Relaxed structures: amorphous SiO2/HfO2 with an oxide layer of 75% Dy and 25% Mo

Each slab has the added oxide between SiO2 below and HfO2 above. Learned potentials melted, quenched and relaxed it. DFT then relaxed only its middle, for up to 12 steps.

A slab (Dy6Hf24Mo2O111Si24), relaxed in r2SCAN:
167
Lattice="10.5 0 0 0 10.5 0 0 0 30" pbc="T T F"
O 0.204 5.249 5.421
O 2.096 7.242 5.554
O 9.776 2.42 5.676
O 7.091 1.838 5.821
O 10 7.893 5.776
O 7.37 8.236 5.759
O 4.869 7.239 5.89
O 8.949 10.359 5.885
Si 0.604 6.722 6.041
Si 8.625 1.405 6.307
Si 10.411 3.842 6.258
O 4.255 3.054 6.426
Si 3.409 7.758 6.399
Si 8.78 8.806 6.358
O 3.461 9.398 6.423
Si 6.324 7.329 6.612
Si 5.748 2.313 6.709
O 1.421 3.504 6.84
O 7.015 5.874 6.801
O 5.224 0.851 7.23
O 9.135 4.276 7.17
Si 2.862 2.906 7.347
O 2.651 1.291 7.417
Si 3.783 0.12 7.454
O 6.499 3.457 7.581
Si 7.624 4.631 7.625
O 0.657 6.54 7.659
O 3.221 7.095 7.877
O 8.755 1.414 7.95
O 8.639 8.682 8.006
O 6.136 8.044 8.075
Si 1.826 6.92 8.7
O 3.176 3.6 8.806
O 3.758 9.966 8.915
Si 7.291 8.768 8.965
O 7.843 4.937 9.188
O 7.026 10.352 9.213
Si 8.041 1.102 9.396
O 1.566 8.346 9.384
O 1.34 0.321 9.784
O 1.996 5.765 9.782
Si 2.433 9.625 9.798
Si 3.018 4.565 10.126
O 7.198 2.087 10.302
O 7.391 8.085 10.389
O 9.267 0.664 10.525
O 4.429 5.212 10.595
Si 8.32 5.286 10.671
O 9.422 6.398 10.937
Si 0.295 0.471 11.016
O 2.297 3.814 11.374
O 2.862 9.411 11.378
O 8.884 3.942 11.451
O 6.911 5.581 11.477
Si 5.363 5.858 11.784
O 0.909 1.663 11.906
O 5.312 7.512 11.906
Si 6.727 8.399 11.855
O 6.254 9.956 11.86
O 0.333 9.614 11.973
Dy 7.45 1.341 12.31
Si 2.007 2.711 12.511
Si 1.749 9.071 12.638
Dy 4.336 0.059 12.79
Dy 9.713 7.096 12.948
O 3.431 2.125 12.988
O 6.897 3.426 13.047
Si 8.416 3.981 13.011
O 1.67 7.526 12.999
O 7.799 8.104 12.998
O 4.791 5.339 13.206
O 9.1 2.499 13.54
O 5.833 1.194 13.786
O 1.162 3.239 13.849
O 8.953 5.247 13.786
O 2.353 10.002 13.805
Dy 5.143 3.268 14.34
Si 10.38 2.379 14.521
Dy 3.352 6.507 14.52
O 4.901 9.334 14.515
O 0.274 0.886 14.822
O 10.054 8.1 15.043
O 3.373 4.451 15.171
O 7.593 10.192 15.321
O 1.254 6.027 15.384
Mo 5.87 10.378 15.63
O 7.063 3.873 15.765
Hf 1.802 0.123 15.906
O 10.155 3.257 15.873
Si 0.728 7.467 15.965
O 2.169 8.331 15.959
O 5.424 1.611 16.137
Hf 1.682 4.061 16.124
O 2.403 2.099 16.488
O 4.531 6.797 16.461
Dy 8.283 8.314 16.558
O 5.911 9.151 16.948
O 3.645 10.358 16.875
Mo 8.311 3.801 16.983
O 9.15 5.303 17.002
O 10.465 7.453 17.41
O 0.765 10.183 17.446
Hf 3.774 8.429 17.505
Hf 4.121 1.975 17.745
O 4.564 3.886 17.708
O 8.558 2.199 17.906
O 1.585 4.841 17.866
Hf 5.457 5.668 17.912
O 7.129 7.046 18.062
O 7.13 4.344 18.417
O 8.44 9.422 18.362
O 2.132 7.811 18.587
O 5.911 1.007 18.719
Hf 0.519 6.044 18.998
O 4.451 6.668 19.183
Hf 0.258 9.361 19.174
Hf 8.035 0.803 19.325
O 4.236 9.183 19.451
O 3.527 1.551 19.584
O 9.759 4.641 19.599
O 9.69 7.625 19.8
Hf 7.734 7.868 19.799
O 9.845 0.419 19.885
Hf 4.901 0.352 20.244
Hf 8.03 4.258 20.271
Hf 3.064 7.682 20.378
O 7.408 2.372 20.611
O 7.185 6.035 20.641
O 1.755 6.147 20.6
O 1.722 9.267 20.635
O 6.912 9.649 20.551
O 0.177 0.729 22.305
O 5.426 0.728 22.306
O 0.176 4.228 22.302
O 5.426 4.229 22.308
O 0.175 7.734 22.304
O 5.426 7.727 22.304
O 2.705 0.733 22.499
O 7.955 0.726 22.505
O 2.704 4.232 22.501
O 7.953 4.225 22.501
O 2.704 7.734 22.496
O 7.954 7.73 22.503
Hf 1.59 2.482 22.787
Hf 6.839 2.475 22.791
Hf 1.59 5.983 22.785
Hf 6.84 5.977 22.79
Hf 1.587 9.483 22.785
Hf 6.839 9.478 22.79
Hf 4.173 0.729 23.891
Hf 9.427 0.727 23.893
Hf 4.176 4.23 23.892
Hf 9.427 4.227 23.888
Hf 4.174 7.731 23.888
Hf 9.426 7.73 23.89
O 0.221 2.481 24.261
O 3.028 2.482 24.316
O 5.471 2.478 24.264
O 8.28 2.478 24.318
O 0.223 5.982 24.258
O 3.03 5.983 24.311
O 5.472 5.982 24.264
O 8.282 5.977 24.313
O 0.218 9.483 24.26
O 3.023 9.482 24.315
O 5.465 9.478 24.258
O 8.275 9.479 24.323

A slab (Dy6Hf24Mo2O111Si24), relaxed in r2SCAN:
167
Lattice="10.5 0 0 0 10.5 0 0 0 29" pbc="T T F"
O 7.592 0.254 5.029
O 5.003 0.852 5.02
O 8.409 8.034 5.035
O 2.281 0.068 5.306
O 10.147 10.115 5.255
O 7.334 5.437 5.407
O 4.732 4.597 5.469
O 6.743 2.852 5.575
Si 8.635 9.6 5.557
Si 6.46 1.243 5.69
O 2.041 4.934 5.743
Si 3.574 0.929 5.818
O 3.147 2.494 5.773
O 9.927 5.965 5.84
Si 8.407 6.592 5.865
Si 6.264 4.363 6.025
Si 3.355 4.049 6.158
Si 0.918 10.482 6.204
Si 0.693 5.272 6.611
O 0.814 1.424 6.926
O 8.428 9.501 7.166
O 3.861 0.274 7.294
O 6.341 0.931 7.282
O 0.218 3.897 7.276
O 7.872 6.981 7.357
O 0.94 9.397 7.408
O 5.873 8.886 7.473
O 6.105 4.55 7.657
O 3.555 4.084 7.784
O 1.153 6.205 7.838
Si 7.405 8.448 7.862
Si 5.293 10.36 7.935
Si 0.314 2.493 8.017
O 9.287 2.164 8.41
Si 4.897 4.13 8.697
Si 0.761 9.362 9.016
O 1.167 2.704 9.36
Si 0.828 6.356 9.42
O 7.46 8.576 9.44
O 5.516 2.879 9.489
O 4.961 10.211 9.526
O 10.114 10.411 9.514
O 0.325 7.905 9.573
Si 9.085 1.223 9.75
O 2.206 9.669 9.724
O 4.527 5.229 9.829
O 10.157 5.312 9.83
O 7.402 1.224 9.879
O 3.335 1.569 9.948
Si 3.484 0.009 10.243
O 7.803 3.997 10.226
O 2.121 6.14 10.381
Si 6.819 2.722 10.451
Si 2.099 2.371 10.646
Si 8.857 5.115 10.784
O 8.202 6.581 10.892
Si 3.366 5.273 10.975
Si 7.686 8.08 10.978
O 9.399 1.686 11.222
O 2.813 3.728 11.272
O 8.459 9.355 11.605
O 1.529 1.385 11.727
Dy 6.363 10.437 11.69
O 6.247 8.139 11.754
O 3.92 10.144 11.763
O 6.344 2.402 11.969
O 9.28 4.73 12.275
Dy 10.385 0.098 12.38
O 4.052 5.679 12.372
Dy 4.394 3.409 13.426
Si 3.52 10.338 13.414
O 6.933 5.44 13.48
Dy 5.487 7.053 13.541
O 6.852 0.298 13.681
Si 8.499 5.11 13.664
O 1.965 9.989 13.712
O 3.922 1.345 13.78
O 9.707 1.546 13.899
O 9.944 8.998 13.984
O 4.594 9.258 14.044
Hf 7.677 1.941 14.319
O 1.469 3.364 14.309
O 9.304 6.377 14.293
O 8.756 3.747 14.523
Si 8.993 7.909 14.721
O 7.389 8.134 14.665
O 6.087 2.958 14.925
Mo 0.145 2.69 15.124
O 4.035 4.531 15.189
Dy 0.914 9.53 15.597
Dy 6.295 9.758 15.575
O 2.596 8.072 15.739
O 7.97 0.91 15.995
O 0.674 1.206 15.993
O 5.101 7.464 15.996
O 9.579 8.147 16.256
O 10.18 3.739 16.518
Hf 5.254 3.871 16.493
Mo 3.78 7.944 17.021
O 6.167 5.411 17.228
O 4.693 9.731 17.296
O 4.939 2.181 17.593
O 7.38 9.51 17.73
O 2.23 9.65 17.703
O 2.322 2.386 17.791
O 7.467 2.744 17.828
O 2.994 6.492 17.792
Hf 8.554 0.908 17.982
O 8.371 6.121 18.081
Hf 3.506 0.837 18.156
Hf 8.96 4.184 18.173
Hf 8.917 8.028 18.193
O 9.94 9.949 18.453
O 9.871 2.247 18.752
O 5.197 7.679 18.893
O 0.224 4.689 18.991
O 0.189 7.561 19.002
Hf 6.366 5.922 19.123
Hf 1.232 2.818 19.313
Hf 6.105 9.432 19.345
Hf 6.105 2.558 19.388
O 5.214 4.304 19.395
Hf 1.669 6.102 19.354
Hf 1.165 9.402 19.39
O 4.939 0.678 19.61
O 7.535 0.792 19.728
O 2.154 0.794 19.803
O 7.626 7.961 19.832
O 2.503 4.345 19.897
O 7.739 4.291 19.853
O 2.483 7.926 19.919
O 1.218 2.583 21.479
O 6.467 2.586 21.49
O 1.215 6.087 21.483
O 6.462 6.088 21.496
O 1.213 9.578 21.479
O 6.461 9.582 21.492
O 3.747 2.582 21.68
O 8.994 2.584 21.684
O 3.745 6.082 21.677
O 8.991 6.084 21.684
O 3.743 9.579 21.685
O 8.99 9.579 21.688
Hf 2.633 0.83 21.962
Hf 7.881 0.831 21.974
Hf 2.631 4.331 21.962
Hf 7.879 4.332 21.977
Hf 2.628 7.83 21.965
Hf 7.875 7.832 21.978
Hf 5.216 2.58 23.074
Hf 10.471 2.58 23.067
Hf 5.211 6.081 23.077
Hf 10.466 6.08 23.07
Hf 5.215 9.579 23.077
Hf 10.47 9.578 23.069
O 1.264 0.828 23.433
O 6.511 0.833 23.445
O 1.265 4.327 23.436
O 1.264 7.833 23.443
O 4.069 0.832 23.496
O 9.324 0.832 23.496
O 4.068 4.334 23.493
O 6.511 4.329 23.451
O 9.323 4.334 23.498
O 4.068 7.828 23.496
O 6.511 7.836 23.456
O 9.322 7.828 23.5

A slab (Dy6Hf24Mo2O111Si24), relaxed in r2SCAN:
167
Lattice="10.5 0 0 0 10.5 0 0 0 30" pbc="T T F"
O 1.678 7.81 5.335
O 2.26 10.498 5.568
O 1.025 2.388 5.778
O 1.518 5.007 5.833
O 9.948 6.637 5.8
O 4.038 8.484 5.987
O 7.526 5.428 6.106
Si 1.042 6.544 6.117
Si 2.509 8.99 6.093
Si 2.102 1.363 6.443
O 3.497 2.172 6.433
O 5.747 3.474 6.508
O 9.637 4.157 6.526
O 5.216 6.1 6.468
O 5.687 0.768 6.593
Si 0.705 3.779 6.553
Si 9.001 5.64 6.655
Si 4.978 2.168 7.048
Si 6.244 4.941 6.954
Si 4.938 7.596 6.996
O 6.199 8.6 7.268
O 2.074 9.091 7.646
O 1.365 6.654 7.716
Si 6.011 10.142 7.734
O 1.629 1.094 7.992
O 8.922 6.267 8.147
O 0.963 3.523 8.155
O 7.383 0.137 8.402
O 4.189 7.248 8.364
O 9.574 1.588 8.451
O 6.573 4.87 8.561
Si 1.471 7.997 8.641
O 4.911 2.234 8.691
Si 0.591 2.062 8.795
O 4.709 10.22 8.76
O 7.352 2.551 9.132
O 10.448 8.305 9.068
Si 8.236 1.189 9.27
Si 9.546 6.988 9.426
Si 4.705 1 9.766
Si 6.909 3.922 9.83
Si 3.865 7.359 9.937
O 2.364 7.94 9.983
O 0.067 6.005 10.24
O 0.712 2.033 10.407
O 8.318 7.376 10.414
O 2.737 3.616 10.52
O 3.912 5.864 10.452
O 3.368 0.871 10.693
O 5.479 3.824 10.669
O 8.591 1.012 10.819
O 5.887 0.948 10.899
O 8.033 4.324 10.9
O 4.831 8.122 11.023
Si 4.044 4.414 11.061
Si 1.553 2.985 11.384
Si 0.268 5.691 11.808
O 0.389 4.014 11.947
Si 8.201 7.142 11.999
Dy 8.816 2.675 12.159
Si 3.196 0.798 12.311
O 6.656 6.604 12.399
Si 6.071 1.317 12.482
O 1.596 6.224 12.486
Si 5.304 7.64 12.5
O 2.137 2.101 12.629
O 9.406 6.214 12.56
O 3.921 4.399 12.666
O 8.288 8.583 12.722
O 6.66 2.769 12.823
O 4.577 1.192 13.082
O 2.487 10.127 13.081
O 7.223 0.449 13.278
O 5.761 8.917 13.355
O 4.328 6.839 13.463
Dy 5.917 4.643 13.731
Si 7.272 9.392 13.684
O 10.093 2.02 13.991
Hf 2.782 5.725 14.06
O 8.672 4.069 14.162
O 10.328 9.696 14.44
Dy 1.369 0.807 14.573
O 0.832 4.839 14.709
Mo 10.098 3.559 15.094
O 3.97 4.572 15.162
O 7.633 9.029 15.22
O 6.46 5.294 15.667
O 2.119 6.82 15.654
O 9.167 7.176 15.837
Mo 9.602 9.11 15.896
O 0.902 2.419 16.167
O 2.35 0.161 16.363
Hf 0.302 6.233 16.472
O 9.618 4.317 16.638
Dy 7.033 7.135 16.668
Dy 3.025 8.592 16.686
O 4.865 7.364 16.805
O 0.509 8.472 16.833
O 9.119 10.499 16.818
Hf 4.902 4.817 16.952
O 5.051 2.927 17.326
Hf 1.927 1.633 17.859
O 6.371 5.624 18.332
O 0.076 6.184 18.327
O 3.694 5.607 18.443
O 6.867 0.452 18.647
O 0.298 0.853 18.645
Dy 8.683 1.586 18.575
O 6.834 8.179 18.574
O 3.661 0.836 18.663
O 3.409 8.548 18.742
Hf 5.432 1.933 19.036
O 2.263 3.25 18.979
Hf 5.021 7.28 19.03
O 7.349 3.078 19.251
O 1.117 8.417 20.024
Hf 3.2 4.582 20.101
O 9.025 8.559 20.11
Hf 7.129 9.509 20.115
O 4.991 3.508 20.181
Hf 6.844 4.772 20.168
Hf 10.403 6.818 20.163
Hf 3.576 9.959 20.218
Hf 0.058 10.02 20.26
O 5.257 8.686 20.485
O 8.711 0.595 20.55
O 8.581 5.813 20.63
O 1.826 0.465 20.734
O 5.191 0.678 20.699
O 1.653 5.813 20.696
O 5.159 5.974 20.665
O 3.438 4.613 22.335
O 6.94 4.614 22.337
O 10.44 4.615 22.338
O 3.439 9.864 22.324
O 6.937 9.866 22.325
O 10.44 9.869 22.323
O 3.438 1.89 22.519
O 6.939 1.89 22.522
O 10.439 1.894 22.52
O 3.439 7.137 22.53
O 6.94 7.138 22.528
O 10.44 7.14 22.518
Hf 1.688 0.775 22.806
Hf 5.188 0.774 22.805
Hf 8.689 0.777 22.805
Hf 1.688 6.023 22.819
Hf 5.189 6.024 22.82
Hf 8.69 6.023 22.82
Hf 3.439 3.356 23.915
Hf 6.939 3.356 23.917
Hf 10.439 3.356 23.918
Hf 3.439 8.612 23.911
Hf 6.94 8.612 23.911
Hf 10.44 8.611 23.905
O 1.689 2.206 24.337
O 5.187 2.207 24.335
O 8.689 2.207 24.339
O 1.69 4.649 24.291
O 5.188 4.649 24.289
O 8.688 4.649 24.293
O 1.684 7.462 24.34
O 5.189 7.462 24.343
O 8.693 7.463 24.34
O 1.688 9.902 24.277
O 5.187 9.903 24.278
O 8.685 9.902 24.274

A slab (Dy6Hf24Mo2O111Si24), relaxed in r2SCAN:
167
Lattice="10.5 0 0 0 10.5 0 0 0 30" pbc="T T F"
O 8.34 2.939 5.414
O 9.342 5.638 5.653
O 2.795 9.296 5.844
O 4.373 0.968 6.002
O 0.444 3.66 6.012
O 0.24 7.899 5.977
Si 9.357 4.074 6.1
O 2.63 5.498 6.118
O 7.881 7.636 6.374
O 5.598 9.187 6.424
O 5.832 3.13 6.542
Si 9.432 7.019 6.521
Si 4.148 9.952 6.549
O 2.979 3.093 6.618
Si 1.805 4.212 6.743
O 5.072 6.774 6.711
Si 1.552 8.604 6.716
Si 4.413 2.364 6.85
Si 7.42 2.819 6.822
Si 6.339 7.835 6.988
Si 3.541 6.37 7.166
O 8.438 3.956 7.498
O 2.469 7.542 7.581
O 0.802 9.751 7.58
O 7.462 1.465 7.755
O 9.897 6.681 8.061
O 3.784 10.035 8.142
O 1.189 4.68 8.2
O 4.423 2.023 8.438
O 3.766 5.393 8.441
O 6.7 7.83 8.566
Si 0.62 0.262 8.819
O 9.77 1.144 8.806
O 1.883 1.278 8.82
Si 3.447 0.871 9.003
Si 0.252 5.694 9.061
Si 8.202 1.289 9.21
O 7.496 10.36 9.62
Si 7.294 8.753 9.861
O 5.89 4.649 10.009
Si 4.261 5.083 10.021
O 7.693 2.495 10.101
O 0.643 9.79 10.092
O 8.864 8.383 10.241
O 3.882 0.436 10.452
O 3.549 3.691 10.581
O 0.113 5.792 10.579
Si 6.747 3.57 10.918
O 3.797 6.332 10.899
Si 10.009 9.205 11.068
O 6.395 8.434 11.155
O 5.668 2.791 11.832
O 7.96 4.199 11.784
O 9.48 0.015 11.896
O 0.283 8.089 11.944
Si 4.063 3.072 12.039
Si 3.799 0.153 12.055
Si 10.417 6.523 12.119
O 2.838 9.435 12.388
O 3.38 1.668 12.541
O 8.912 6.422 12.573
O 5.314 10.319 12.581
Dy 3.092 7.297 12.72
Si 6.018 8.857 12.711
O 0.326 2.567 12.99
Si 7.854 5.246 13.027
O 1.081 5.907 12.984
O 3.683 4.15 13.142
O 6.354 5.66 13.173
Mo 9.895 1.147 13.356
O 5.039 7.856 13.515
O 7.399 8.962 13.584
O 8.395 1.614 14.149
Dy 1.87 4.222 14.211
O 0.374 0.158 14.374
O 8.483 4.679 14.411
O 3.14 6.114 14.732
Dy 5.4 5.907 15.065
Si 7.511 8.643 15.181
O 5.741 3.594 15.479
O 7.527 7.069 15.554
Hf 7.988 3.131 15.699
O 2.866 8.768 15.758
O 4.484 1.193 15.906
O 10.026 3.111 15.886
O 2.955 3.349 15.9
O 8.76 9.417 15.871
O 6.306 9.399 16.021
Si 4.473 2.797 16.209
O 0.55 7.584 16.322
O 1.127 4.996 16.388
Dy 9.454 6.059 16.421
Dy 0.751 9.74 16.409
Hf 2.47 6.856 16.497
O 1.327 1.498 16.624
Hf 4.312 9.892 16.62
Mo 1.042 3.126 17.131
O 4.485 6.832 17.052
O 7.645 1.812 17.223
O 8.031 4.45 17.166
Hf 7.682 10.397 17.45
O 4.647 3.119 17.78
O 2.744 10.098 17.906
O 9.779 10.304 17.957
O 5.527 10.173 18.288
O 10.083 3.187 18.429
O 9.574 6.524 18.612
O 2.281 6.663 18.596
O 2.052 3.111 18.699
Hf 7.814 3.566 19.035
O 6.606 5.309 19.148
Dy 4.577 6.564 19.259
O 7.757 10.187 19.429
O 6.352 2.494 19.747
Hf 4.465 2.946 19.685
Hf 0.742 6.697 19.814
O 6.378 7.895 19.839
O 1.001 8.796 19.915
Hf 2.549 10.074 19.856
Hf 9.83 10.176 19.907
Hf 7.939 6.581 19.952
O 1.103 0.947 20.077
Hf 0.514 2.942 20.218
Hf 5.933 9.795 20.183
O 3.99 1.073 20.418
O 4.05 4.746 20.412
O 8.762 4.71 20.443
O 3.995 8.628 20.381
O 9.247 1.618 20.459
O 0.892 4.876 20.466
O 9.117 8.238 20.518
O 2.375 3.073 22.085
O 7.626 3.073 22.075
O 2.376 6.572 22.086
O 7.627 6.572 22.075
O 2.375 10.074 22.086
O 7.625 10.074 22.076
O 4.901 3.068 22.28
O 10.153 3.07 22.275
O 4.901 6.567 22.279
O 10.154 6.57 22.273
O 4.9 10.068 22.28
O 10.152 10.068 22.277
Hf 3.787 1.319 22.572
Hf 9.04 1.319 22.56
Hf 3.787 4.818 22.572
Hf 9.039 4.819 22.56
Hf 3.789 8.318 22.57
Hf 9.04 8.318 22.56
Hf 1.122 3.068 23.668
Hf 6.377 3.067 23.662
Hf 1.122 6.568 23.667
Hf 6.376 6.567 23.661
Hf 1.123 10.067 23.668
Hf 6.377 10.067 23.662
O 2.417 1.322 24.044
O 7.67 1.321 24.032
O 2.417 4.819 24.043
O 7.669 4.82 24.03
O 2.417 8.321 24.042
O 7.669 8.32 24.03
O 5.23 1.317 24.093
O 10.476 1.318 24.088
O 5.229 4.818 24.093
O 10.475 4.82 24.089
O 5.229 8.317 24.093
O 10.475 8.317 24.09

A slab (Dy6Hf24Mo2O111Si24), relaxed in r2SCAN:
167
Lattice="10.5 0 0 0 10.5 0 0 0 30" pbc="T T F"
O 6.88 1.986 5.479
O 9.453 3.037 5.468
O 0.9 5.006 5.572
O 8.8 5.603 5.693
O 7.811 8.13 5.714
O 8.746 0.333 5.852
O 3.539 5.602 5.87
O 6.226 5.941 5.972
O 4.389 0.881 6.131
Si 8.409 1.913 6.054
Si 9.922 4.499 6.088
O 1.839 7.519 6.082
O 4.967 3.49 6.177
Si 2.026 5.938 6.336
Si 7.684 6.596 6.315
Si 5.539 1.998 6.401
O 10.185 8.838 6.401
O 2.057 10.131 6.383
Si 4.941 5.082 6.488
Si 8.664 9.329 6.462
Si 1.22 8.806 6.825
Si 3.386 0.126 7.172
O 8.416 2.32 7.626
O 10.035 4.465 7.717
O 5.978 1.661 7.947
O 1.813 5.718 7.936
O 7.998 6.759 7.929
O 3.985 9.291 7.858
O 8.048 9.364 7.982
O 4.933 5.23 8.092
O 3.024 1.074 8.416
O 1.264 8.725 8.447
O 1.68 3.224 8.514
Si 0.859 4.606 8.631
O 5.887 7.891 8.641
Si 7.259 2.281 8.741
Si 7.469 8.053 8.781
Si 4.512 8.521 9.159
Si 2.784 2.368 9.339
O 6.753 3.698 9.366
Si 5.252 4.353 9.405
O 4.199 3.153 9.485
O 7.871 1.286 9.922
Si 0.749 9.039 9.942
O 10.131 10.243 9.872
O 0.108 4.995 10.024
O 3.668 7.477 10.005
O 4.946 9.711 10.236
O 7.819 8.138 10.318
O 0.38 7.569 10.558
O 5.026 5.303 10.71
O 2.353 5.51 10.732
Si 9.092 0.623 10.788
O 2.354 2.068 10.836
Si 0.835 6.056 10.988
O 1.849 9.601 10.993
Si 3.748 6.255 11.095
O 9.702 1.772 11.761
Si 5.048 9.906 11.817
Si 7.844 8.598 11.852
O 8.695 9.98 11.917
O 5.099 0.892 12.428
O 6.373 9.109 12.441
Si 2.266 9.656 12.548
O 0.557 5.925 12.577
O 3.654 6.592 12.638
O 8.418 7.361 12.643
O 3.814 9.224 12.616
Dy 3.264 2.238 12.688
O 8.856 4.059 12.858
Si 9.06 2.484 13.121
O 1.99 0.604 13.242
O 7.774 1.703 13.63
Hf 9.283 5.86 13.607
O 1.427 8.748 13.6
Dy 2.156 6.683 14.231
O 10.254 2.109 14.295
O 2.239 3.669 14.28
Dy 6.438 0.253 14.395
O 4.832 2.857 14.362
Dy 0.059 10.378 14.468
O 8.553 9.51 14.779
O 0.026 6.946 14.929
O 3.872 5.443 15.11
O 9.794 4.537 15.242
O 7.897 6.675 15.159
O 4.478 0.321 15.458
Hf 0.808 3.342 15.581
Mo 4.028 3.72 15.621
Si 7.993 8.28 15.683
O 3.468 7.893 15.821
O 6.411 8.659 15.823
Dy 5.401 6.75 16.108
Hf 3.118 9.795 16.221
O 1.282 0.299 16.279
O 7.171 1.238 16.434
O 2.775 2.735 16.601
Hf 9.693 6.158 16.589
O 5.39 4.249 16.684
O 1.319 5.129 16.67
O 8.901 8.035 17.01
O 8.141 5.03 17.305
Mo 6.946 1.068 18.115
O 0.259 3.102 18.198
O 3.166 9.982 18.225
O 5.744 6.268 18.3
O 5.766 10.249 18.338
Dy 1.803 1.446 18.398
O 5.587 2.514 18.428
Hf 6.798 4.403 18.445
O 10.427 6.324 18.497
O 8.425 0.137 18.631
Hf 1.514 4.996 18.641
O 7.929 2.595 18.924
O 2.79 3.48 19.146
O 2.852 6.362 19.171
Hf 9.616 3.056 19.873
Hf 4.603 6.435 19.903
Hf 4.407 10.076 19.867
Hf 4.372 2.737 20.045
O 8.205 4.835 19.999
O 3.111 1.133 20.149
Hf 9.274 6.522 20.08
O 8.169 8.158 20.119
Hf 9.428 9.646 20.098
O 0.021 1.167 20.267
O 5.405 4.582 20.387
O 5.154 8.257 20.443
O 5.655 1.089 20.536
O 0.338 4.672 20.451
O 0.253 8.23 20.455
O 4.336 2.918 22.115
O 9.585 2.913 22.107
O 4.336 6.418 22.114
O 9.584 6.417 22.107
O 4.337 9.921 22.115
O 9.586 9.918 22.111
O 1.616 2.92 22.302
O 6.865 2.921 22.308
O 1.615 6.418 22.307
O 6.865 6.422 22.314
O 1.617 9.917 22.306
O 6.867 9.923 22.309
Hf 0.502 1.168 22.588
Hf 5.751 1.171 22.598
Hf 0.503 4.667 22.589
Hf 5.753 4.67 22.599
Hf 0.503 8.168 22.59
Hf 5.754 8.172 22.597
Hf 3.087 2.918 23.698
Hf 8.341 2.918 23.696
Hf 3.09 6.417 23.699
Hf 8.343 6.418 23.698
Hf 3.089 9.918 23.698
Hf 8.341 9.92 23.698
O 1.944 1.171 24.114
O 4.387 1.168 24.075
O 7.196 1.171 24.122
O 9.639 1.169 24.067
O 1.944 4.668 24.119
O 4.388 4.669 24.073
O 7.198 4.669 24.125
O 9.639 4.666 24.064
O 1.945 8.169 24.12
O 4.387 8.168 24.07
O 7.197 8.174 24.124
O 9.639 8.163 24.066
